Relaxed surfaces of Cu3TaTi2O8 (C2)

Miller indices refer to the conventional cell with roughly a = 10.5 Å, b = 6.0 Å, c = 6.6 Å, beta = 121.7°. A slab's termination, or an adsorbate's site, needn't be the most stable one. Unless it was free, the lattice is the bulk crystal's, which may come from another functional.

A (100) slab (9 Cu, 24 O, 3 Ta and 6 Ti atoms), relaxed in r2SCAN:
42
Lattice="5.9271 0 0 0 6.6528 0 0 0 28.2889" pbc="T T F"
Cu 4.34 3.224 8.185
O 3.688 1.501 8.298
O 5.213 4.875 8.34
O 0.515 0.807 8.48
Ti 4.785 6.574 8.85
O 2.875 5.936 9.021
Ta 2.124 0.894 9.423
Cu 0.047 3.986 9.773
O 4.757 0.241 10.72
O 3.05 2.386 10.707
O 0.379 2.502 10.772
O 1.664 0.286 11.199
Ti 4.703 1.964 11.625
Cu 4.704 5.334 11.698
Cu 1.631 5.339 12.033
Ti 1.821 2.048 12.21
O 4.679 3.776 12.669
O 1.538 3.768 12.924
O 3.378 1.418 13.028
O 0.156 1.604 13.186
Cu 3.38 0 14.144
Ta 5.834 3.326 14.144
O 0.156 5.048 15.103
O 3.378 5.234 15.261
O 1.538 2.885 15.365
O 4.679 2.876 15.62
Ti 1.821 4.605 16.079
Cu 1.631 1.314 16.256
Cu 4.704 1.319 16.591
Ti 4.703 4.689 16.664
O 1.664 6.366 17.09
O 0.379 4.151 17.517
O 3.05 4.267 17.582
O 4.757 6.412 17.569
Cu 0.047 2.666 18.516
Ta 2.124 5.759 18.866
O 2.875 0.716 19.268
Ti 4.785 0.079 19.439
O 0.515 5.846 19.809
O 5.213 1.777 19.948
O 3.688 5.152 19.991
Cu 4.34 3.429 20.103

A (20-1) slab (9 Cu, 24 O, 3 Ta and 6 Ti atoms), relaxed in r2SCAN with the first 14 atoms held:
42
Lattice="5.9271 0 0 2.9636 5.9975 0 0 0 28.5665" pbc="T T F"
O 1.525 1.905 12.447
O 4.324 1.845 12.556
Cu 7.362 3.622 13.019
Ta 2.759 0.591 13.077
Cu 4.399 3.557 13.135
O 7.287 5.334 13.598
O 4.489 5.274 13.707
O 2.969 1.009 15.031
O 5.979 1.012 15.216
Ti 7.544 5.84 15.39
Cu 5.997 2.787 15.575
Ti 4.58 5.731 15.761
O 5.979 4.562 15.935
O 2.969 4.564 16.119
O 7.119 3.641 7.585
O 4.301 3.637 7.723
Cu 7.426 5.299 8.187
Cu 4.174 5.353 8.187
Ta 5.737 2.659 8.286
O 1.288 1.117 8.587
O 4.563 1.023 8.73
O 5.909 2.732 10.203
O 2.98 2.615 10.274
Ti 1.588 1.431 10.381
Cu 3.009 4.403 10.563
Ti 4.532 1.282 10.678
O 5.983 0.182 10.95
O 2.948 0.146 11.138
O 4.448 0.321 17.456
O 1.372 0.25 17.619
Cu 1.343 2.01 18.03
Cu 4.389 2.043 17.966
Ta 2.798 5.136 18.1
O 4.242 3.705 18.632
O 7.358 3.716 18.615
O 2.836 5.347 20.041
Ti 4.381 3.967 20.432
Ti 7.214 3.966 20.445
O 5.807 5.326 20.659
Cu 2.834 1.17 20.761
O 5.8 2.859 20.828
O 2.834 3 21.114
